Relaxed structures: R-3m CuGaO2(01-12) on P-4m2 InGaAs2(100) [zincblende (110)]

4 cells of CuGaO2(01-12) on 3 of InGaAs2(100), with [2-1-10] along [001]; the film is strained by +3.6% and +0.1% in the plane and −1.7% along its normal. The learned potential PET-MAD placed the film on the substrate, for up to three pairs of terminations. DFT then relaxed up to 6 Å on each side of the interface, with the rest of the substrate held and the rest of the film rigid, and the same atoms of each slab alone.

The interface (36 As, 36 Cu, 54 Ga, 18 In and 72 O atoms), relaxed in r2SCAN+rVV10:
216
Lattice="0 5.929 0 -12.3861 0 0 0 0 60.48" pbc="T T F"
As -8.261 1.472 7.616
As -4.133 1.472 7.616
As -0.004 1.472 7.616
Ga -10.325 2.571 8.385
Ga -6.197 2.571 8.385
Ga -2.068 2.571 8.385
In -8.256 0.029 9.851
In -4.128 0.029 9.851
In 0.001 0.029 9.851
As -10.323 4.346 10.045
As -6.194 4.346 10.045
As -2.065 4.346 10.045
As -12.384 1.565 12.021
As -8.255 1.565 12.021
As -4.127 1.565 12.021
Ga -10.32 2.944 12.087
Ga -6.191 2.944 12.087
Ga -2.063 2.944 12.087
In -8.257 0 14.122
In -4.129 0 14.122
In 0 0 14.122
As -10.322 4.327 14.122
As -6.193 4.327 14.122
As -2.064 4.327 14.122
As -8.257 1.602 16.187
As -4.129 1.602 16.187
As 0 1.602 16.187
Ga -10.322 2.965 16.187
Ga -6.193 2.965 16.187
Ga -2.064 2.965 16.187
In -8.257 0 18.251
In -4.129 0 18.251
In 0 0 18.251
As -10.322 4.327 18.251
As -6.193 4.327 18.251
As -2.064 4.327 18.251
As -8.257 1.602 20.315
As -4.129 1.602 20.315
As 0 1.602 20.315
Ga -10.322 2.965 20.315
Ga -6.193 2.965 20.315
Ga -2.064 2.965 20.315
In -8.257 0 22.38
In -4.129 0 22.38
In 0 0 22.38
As -10.322 4.327 22.38
As -6.193 4.327 22.38
As -2.064 4.327 22.38
As -8.257 1.602 24.444
As -4.129 1.602 24.444
As 0 1.602 24.444
Ga -10.322 2.965 24.444
Ga -6.193 2.965 24.444
Ga -2.064 2.965 24.444
As -6.248 4.375 26.43
In -4.111 5.855 26.429
In -8.323 0.042 26.544
As -2.004 4.33 26.479
In -12.343 0.048 26.581
As -10.331 4.289 26.562
As -4.157 1.693 28.363
Ga -2.046 2.923 28.504
Ga -6.206 3.028 28.463
As -8.235 1.628 28.649
As -12.371 1.587 28.748
Ga -10.312 2.997 28.715
In -4.291 5.724 30.014
In -8.072 5.632 30.407
As -2.268 4.269 30.5
As -6.066 4.038 30.663
In -0.126 5.679 30.674
As -10.28 4.276 30.817
O -7.696 5.786 32.677
O -7.685 2.749 32.825
O -1.325 5.779 32.849
O -1.359 2.685 32.898
Cu -5.801 2.765 33.14
Ga -2.533 4.194 33.114
Cu -5.786 5.763 33.123
Ga -8.867 4.205 33.183
Ga -2.512 1.276 33.333
Cu -11.973 2.659 33.334
Ga -8.733 1.302 33.375
Cu -11.946 5.829 33.389
O -3.886 5.74 33.503
O -3.916 2.725 33.56
O -10.14 2.7 33.701
O -10.099 5.761 33.679
O -8.508 4.243 35.144
O -2.327 4.239 35.111
O -2.319 1.257 35.236
O -8.473 1.261 35.264
Cu -6.652 1.261 35.648
Ga -9.774 2.76 35.622
Ga -3.596 2.763 35.555
Cu -6.682 4.235 35.575
Cu -0.504 4.23 35.615
Ga -9.755 5.704 35.625
Ga -3.583 5.696 35.562
Cu -0.485 1.267 35.679
O -4.837 1.259 36.029
O -4.861 4.236 36.016
O -11.037 1.261 36.071
O -11.055 4.235 36.056
O -9.384 2.758 37.531
O -3.199 2.758 37.504
O -9.383 5.706 37.538
O -3.197 5.704 37.512
Ga -10.654 1.265 37.986
Ga -4.461 1.265 37.986
Cu -7.558 2.748 37.985
Cu -1.365 2.748 37.985
Ga -10.654 4.23 37.986
Ga -4.461 4.23 37.986
Cu -7.558 5.712 37.985
Cu -1.365 5.712 37.985
O -11.913 2.741 38.485
O -5.72 2.741 38.485
O -11.913 5.706 38.485
O -5.72 5.706 38.485
O -10.155 1.275 39.904
O -3.962 1.275 39.904
O -10.155 4.24 39.904
O -3.962 4.24 39.904
Cu -8.317 1.265 40.4
Cu -2.124 1.265 40.4
Ga -11.414 2.748 40.401
Ga -5.221 2.748 40.401
Cu -8.317 4.23 40.4
Cu -2.124 4.23 40.4
Ga -11.414 5.712 40.401
Ga -5.221 5.712 40.401
O -6.48 1.259 40.9
O -0.287 1.259 40.9
O -6.48 4.223 40.9
O -0.287 4.223 40.9
O -10.915 2.757 42.319
O -4.721 2.757 42.319
O -10.915 5.722 42.319
O -4.721 5.722 42.319
Ga -12.173 1.265 42.817
Ga -5.98 1.265 42.817
Cu -9.077 2.748 42.816
Cu -2.884 2.748 42.816
Ga -12.173 4.23 42.817
Ga -5.98 4.23 42.817
Cu -9.077 5.712 42.816
Cu -2.884 5.712 42.816
O -7.24 2.741 43.316
O -1.047 2.741 43.316
O -7.24 5.706 43.316
O -1.047 5.706 43.316
O -11.674 1.275 44.735
O -5.481 1.275 44.735
O -11.674 4.24 44.735
O -5.481 4.24 44.735
Cu -9.836 1.265 45.232
Cu -3.643 1.265 45.232
Ga -6.74 2.748 45.233
Ga -0.547 2.748 45.233
Cu -9.836 4.23 45.232
Cu -3.643 4.23 45.232
Ga -6.74 5.712 45.233
Ga -0.547 5.712 45.233
O -7.999 1.259 45.732
O -1.806 1.259 45.732
O -7.999 4.223 45.732
O -1.806 4.223 45.732
O -6.241 2.757 47.151
O -0.048 2.757 47.151
O -6.241 5.722 47.151
O -0.048 5.722 47.151
Ga -7.5 1.265 47.648
Ga -1.307 1.265 47.648
Cu -10.596 2.748 47.647
Cu -4.403 2.748 47.647
Ga -7.5 4.23 47.648
Ga -1.307 4.23 47.648
Cu -10.596 5.712 47.647
Cu -4.403 5.712 47.647
O -8.759 2.741 48.147
O -2.566 2.741 48.147
O -8.759 5.706 48.147
O -2.566 5.706 48.147
O -7.088 1.262 49.597
O -0.895 1.262 49.597
O -7.088 4.226 49.597
O -0.895 4.226 49.597
Cu -11.455 1.258 49.998
Cu -5.262 1.258 49.998
Cu -11.455 4.222 49.998
Cu -5.262 4.222 49.998
Ga -8.34 2.745 50.074
Ga -2.147 2.745 50.074
Ga -8.34 5.709 50.074
Ga -2.147 5.709 50.074
O -9.629 1.261 50.438
O -3.436 1.261 50.438
O -9.629 4.226 50.438
O -3.436 4.226 50.438
O -8.043 2.742 52.069
O -1.85 2.742 52.069
O -8.043 5.706 52.069
O -1.85 5.706 52.069
Ga -9.461 1.264 52.354
Ga -3.268 1.264 52.354
Cu -12.349 2.742 52.384
Cu -6.156 2.742 52.384
Ga -9.461 4.229 52.354
Ga -3.268 4.229 52.354
Cu -12.349 5.707 52.384
Cu -6.156 5.707 52.384
O -10.526 2.747 52.866
O -4.333 2.747 52.866
O -10.526 5.711 52.866
O -4.333 5.711 52.866

The strained slab of R-3m CuGaO2(01-12) alone (36 Cu, 36 Ga and 72 O atoms), relaxed in r2SCAN+rVV10:
144
Lattice="0 5.929 0 -12.3861 0 0 0 0 33.6" pbc="T T F"
O -7.608 2.747 6.77
O -1.415 2.747 6.77
O -7.608 5.711 6.77
O -1.415 5.711 6.77
Cu -11.979 2.746 7.243
Cu -5.786 2.747 7.243
Cu -11.979 5.711 7.243
Cu -5.786 5.711 7.243
Ga -8.675 1.265 7.272
Ga -2.482 1.264 7.272
Ga -8.675 4.229 7.272
Ga -2.482 4.229 7.272
O -10.093 2.747 7.557
O -3.9 2.747 7.557
O -10.093 5.712 7.557
O -3.9 5.711 7.557
O -8.507 1.265 9.188
O -2.313 1.265 9.188
O -8.506 4.229 9.188
O -2.313 4.229 9.188
Cu -6.68 1.264 9.621
Cu -0.486 1.265 9.621
Ga -9.79 2.747 9.555
Ga -3.597 2.747 9.555
Cu -6.679 4.229 9.621
Cu -0.486 4.229 9.622
Ga -9.79 5.711 9.555
Ga -3.597 5.712 9.555
O -11.044 1.264 10.014
O -4.852 1.264 10.014
O -11.044 4.229 10.014
O -4.851 4.229 10.014
O -9.389 2.748 11.491
O -3.196 2.748 11.492
O -9.389 5.713 11.491
O -3.196 5.713 11.492
Ga -10.652 1.265 11.959
Ga -4.459 1.265 11.959
Cu -7.556 2.747 11.958
Cu -1.362 2.747 11.958
Ga -10.652 4.229 11.959
Ga -4.459 4.229 11.959
Cu -7.556 5.712 11.958
Cu -1.362 5.712 11.958
O -11.911 2.741 12.458
O -5.718 2.741 12.458
O -11.911 5.705 12.458
O -5.718 5.705 12.458
O -10.153 1.275 13.877
O -3.96 1.275 13.877
O -10.153 4.239 13.877
O -3.96 4.239 13.877
Cu -8.315 1.265 14.374
Cu -2.122 1.265 14.374
Ga -11.412 2.747 14.375
Ga -5.219 2.747 14.375
Cu -8.315 4.229 14.374
Cu -2.122 4.229 14.374
Ga -11.412 5.712 14.375
Ga -5.219 5.712 14.375
O -6.478 1.258 14.874
O -0.285 1.258 14.874
O -6.478 4.223 14.874
O -0.285 4.223 14.874
O -10.912 2.757 16.293
O -4.719 2.757 16.293
O -10.912 5.721 16.293
O -4.719 5.721 16.293
Ga -12.171 1.265 16.79
Ga -5.978 1.265 16.79
Cu -9.075 2.747 16.789
Cu -2.882 2.747 16.789
Ga -12.171 4.229 16.79
Ga -5.978 4.229 16.79
Cu -9.075 5.712 16.789
Cu -2.882 5.712 16.789
O -7.238 2.741 17.289
O -1.045 2.741 17.289
O -7.238 5.705 17.289
O -1.045 5.705 17.289
O -11.672 1.275 18.709
O -5.479 1.275 18.709
O -11.672 4.239 18.709
O -5.479 4.239 18.709
Cu -9.834 1.265 19.205
Cu -3.641 1.265 19.205
Ga -6.738 2.747 19.206
Ga -0.545 2.747 19.206
Cu -9.834 4.229 19.205
Cu -3.641 4.229 19.205
Ga -6.738 5.712 19.206
Ga -0.545 5.712 19.206
O -7.997 1.258 19.705
O -1.804 1.258 19.705
O -7.997 4.223 19.705
O -1.804 4.223 19.705
O -6.239 2.757 21.124
O -0.046 2.757 21.124
O -6.239 5.721 21.124
O -0.046 5.721 21.124
Ga -7.497 1.265 21.622
Ga -1.304 1.265 21.622
Cu -10.594 2.747 21.621
Cu -4.401 2.747 21.621
Ga -7.497 4.229 21.622
Ga -1.304 4.229 21.622
Cu -10.594 5.712 21.621
Cu -4.401 5.712 21.621
O -8.757 2.741 22.12
O -2.564 2.741 22.12
O -8.757 5.705 22.12
O -2.564 5.705 22.12
O -7.086 1.261 23.57
O -0.893 1.261 23.57
O -7.086 4.226 23.57
O -0.893 4.226 23.57
Cu -11.453 1.257 23.971
Cu -5.26 1.257 23.971
Ga -8.338 2.744 24.047
Ga -2.145 2.744 24.047
Cu -11.453 4.222 23.971
Cu -5.26 4.222 23.971
Ga -8.338 5.709 24.047
Ga -2.145 5.709 24.047
O -9.626 1.261 24.411
O -3.433 1.261 24.411
O -9.626 4.225 24.411
O -3.433 4.225 24.411
O -8.041 2.741 26.042
O -1.848 2.741 26.042
O -8.041 5.706 26.042
O -1.848 5.706 26.042
Ga -9.459 1.264 26.327
Ga -3.266 1.264 26.327
Ga -9.459 4.228 26.327
Ga -3.266 4.228 26.327
Cu -12.347 2.742 26.357
Cu -6.154 2.742 26.357
Cu -12.347 5.706 26.357
Cu -6.154 5.706 26.357
O -10.524 2.746 26.84
O -4.331 2.746 26.84
O -10.524 5.711 26.84
O -4.331 5.711 26.84

The interface (36 As, 36 Cu, 54 Ga, 18 In and 72 O atoms), relaxed in r2SCAN+rVV10:
216
Lattice="0 5.929 0 -12.3861 0 0 0 0 60.48" pbc="T T F"
As -10.328 4.101 7.652
As -6.199 4.101 7.652
As -2.07 4.101 7.652
In -8.263 5.509 8.29
In -4.135 5.509 8.29
In -0.006 5.509 8.29
As -8.257 1.605 9.899
As -4.128 1.605 9.899
As 0 1.605 9.899
Ga -10.32 2.978 9.852
Ga -6.192 2.978 9.852
Ga -2.063 2.978 9.852
As -10.321 4.307 11.967
As -6.193 4.307 11.967
As -2.064 4.307 11.967
In -8.256 5.923 11.991
In -4.128 5.923 11.991
In 0.001 5.923 11.991
As -8.257 1.602 14.04
As -4.129 1.602 14.04
As 0 1.602 14.04
Ga -10.322 2.965 14.04
Ga -6.193 2.965 14.04
Ga -2.064 2.965 14.04
In -8.257 0 16.104
In -4.129 0 16.104
In 0 0 16.104
As -10.322 4.327 16.104
As -6.193 4.327 16.104
As -2.064 4.327 16.104
As -8.257 1.602 18.168
As -4.129 1.602 18.168
As 0 1.602 18.168
Ga -10.322 2.965 18.168
Ga -6.193 2.965 18.168
Ga -2.064 2.965 18.168
In -8.257 0 20.233
In -4.129 0 20.233
In 0 0 20.233
As -10.322 4.327 20.233
As -6.193 4.327 20.233
As -2.064 4.327 20.233
As -8.257 1.602 22.297
As -4.129 1.602 22.297
As 0 1.602 22.297
Ga -10.322 2.965 22.297
Ga -6.193 2.965 22.297
Ga -2.064 2.965 22.297
In -8.257 0 24.361
In -4.129 0 24.361
In 0 0 24.361
As -10.322 4.327 24.361
As -6.193 4.327 24.361
As -2.064 4.327 24.361
Ga -10.325 2.905 26.334
As -8.232 1.586 26.437
As -0.037 1.611 26.415
Ga -6.171 2.959 26.44
As -4.123 1.557 26.499
Ga -2.088 2.99 26.458
As -10.385 4.458 28.223
In -0.061 0.083 28.54
In -8.241 5.884 28.506
As -6.178 4.303 28.553
As -2.035 4.32 28.578
In -4.106 5.911 28.645
Ga -10.427 2.711 29.815
Ga -6.292 2.684 30.444
Ga -1.907 2.732 30.499
As -8.481 1.555 30.553
As -4.102 1.551 30.748
As -12.218 1.445 30.772
O -1.778 3.091 32.484
O -1.763 0.041 32.744
O -7.823 3.041 32.893
O -7.827 5.884 32.921
Cu -12.264 0.062 33.094
Ga -2.992 1.468 33.1
Cu -12.254 3.041 33.068
Ga -8.975 1.479 33.152
Cu -6.025 3.095 33.17
Ga -8.982 4.471 33.328
Ga -2.819 4.512 33.271
Cu -6.059 5.853 33.316
O -10.376 0.006 33.538
O -10.366 3.012 33.511
O -4.189 3.045 33.569
O -4.229 5.894 33.641
O -8.809 1.51 35.127
O -2.607 1.531 35.055
O -8.803 4.465 35.233
O -2.565 4.457 35.166
Ga -10.083 0.036 35.53
Cu -0.783 1.524 35.509
Ga -10.074 2.974 35.534
Ga -3.861 0.034 35.562
Cu -6.986 1.499 35.61
Ga -3.86 2.985 35.55
Cu -0.75 4.456 35.576
Cu -6.97 4.477 35.657
O -11.355 1.51 35.978
O -5.142 1.512 35.997
O -11.331 4.467 35.991
O -5.128 4.465 36.012
O -9.688 0.035 37.473
O -3.479 0.033 37.47
O -9.687 2.981 37.478
O -3.48 2.985 37.474
Cu -7.85 0.025 37.938
Cu -1.657 0.025 37.938
Ga -10.946 1.506 37.939
Ga -4.753 1.506 37.939
Cu -7.85 2.989 37.938
Cu -1.657 2.989 37.938
Ga -10.946 4.471 37.939
Ga -4.753 4.471 37.939
O -12.205 0.018 38.438
O -6.012 0.018 38.438
O -12.205 2.982 38.438
O -6.012 2.982 38.438
O -10.447 1.517 39.857
O -4.254 1.517 39.857
O -10.447 4.481 39.857
O -4.254 4.481 39.857
Ga -11.706 0.024 40.355
Ga -5.513 0.024 40.355
Cu -8.609 1.507 40.354
Cu -2.416 1.507 40.354
Ga -11.706 2.989 40.355
Ga -5.513 2.989 40.355
Cu -8.609 4.471 40.354
Cu -2.416 4.471 40.354
O -6.772 1.5 40.854
O -0.579 1.5 40.854
O -6.772 4.465 40.854
O -0.579 4.465 40.854
O -11.207 0.034 42.273
O -5.013 0.034 42.273
O -11.207 2.999 42.273
O -5.013 2.999 42.273
Cu -9.369 0.025 42.769
Cu -3.176 0.025 42.769
Ga -6.272 1.506 42.77
Ga -0.079 1.506 42.77
Cu -9.369 2.989 42.769
Cu -3.176 2.989 42.769
Ga -6.272 4.471 42.77
Ga -0.079 4.471 42.77
O -7.532 0.018 43.269
O -1.339 0.018 43.269
O -7.532 2.982 43.269
O -1.339 2.982 43.269
O -11.966 1.517 44.688
O -5.773 1.517 44.688
O -11.966 4.481 44.688
O -5.773 4.481 44.688
Ga -7.032 0.024 45.186
Ga -0.839 0.024 45.186
Cu -10.128 1.507 45.185
Cu -3.935 1.507 45.185
Ga -7.032 2.989 45.186
Ga -0.839 2.989 45.186
Cu -10.128 4.471 45.185
Cu -3.935 4.471 45.185
O -8.291 1.5 45.685
O -2.098 1.5 45.685
O -8.291 4.465 45.685
O -2.098 4.465 45.685
O -6.533 0.034 47.104
O -0.34 0.034 47.104
O -6.533 2.999 47.104
O -0.34 2.999 47.104
Cu -10.888 0.025 47.6
Cu -4.695 0.025 47.6
Ga -7.791 1.506 47.601
Ga -1.598 1.506 47.601
Cu -10.888 2.989 47.6
Cu -4.695 2.989 47.6
Ga -7.791 4.471 47.601
Ga -1.598 4.471 47.601
O -9.051 0.018 48.1
O -2.858 0.018 48.1
O -9.051 2.982 48.1
O -2.858 2.982 48.1
O -7.38 1.503 49.55
O -1.187 1.503 49.55
O -7.38 4.468 49.55
O -1.187 4.468 49.55
Ga -8.632 0.021 50.027
Ga -2.439 0.021 50.027
Cu -11.747 1.499 49.951
Cu -5.554 1.499 49.951
Ga -8.632 2.986 50.027
Ga -2.439 2.986 50.027
Cu -11.747 4.464 49.951
Cu -5.554 4.464 49.951
O -9.921 1.503 50.391
O -3.727 1.503 50.391
O -9.921 4.467 50.391
O -3.727 4.467 50.391
O -8.335 0.018 52.022
O -2.142 0.018 52.022
O -8.335 2.983 52.022
O -2.142 2.983 52.022
Cu -6.448 0.019 52.337
Cu -0.255 0.019 52.337
Ga -9.753 1.506 52.307
Ga -3.56 1.506 52.307
Cu -6.448 2.983 52.337
Cu -0.255 2.983 52.337
Ga -9.753 4.47 52.307
Ga -3.56 4.47 52.307
O -10.818 0.023 52.82
O -4.625 0.023 52.82
O -10.818 2.988 52.82
O -4.625 2.988 52.82
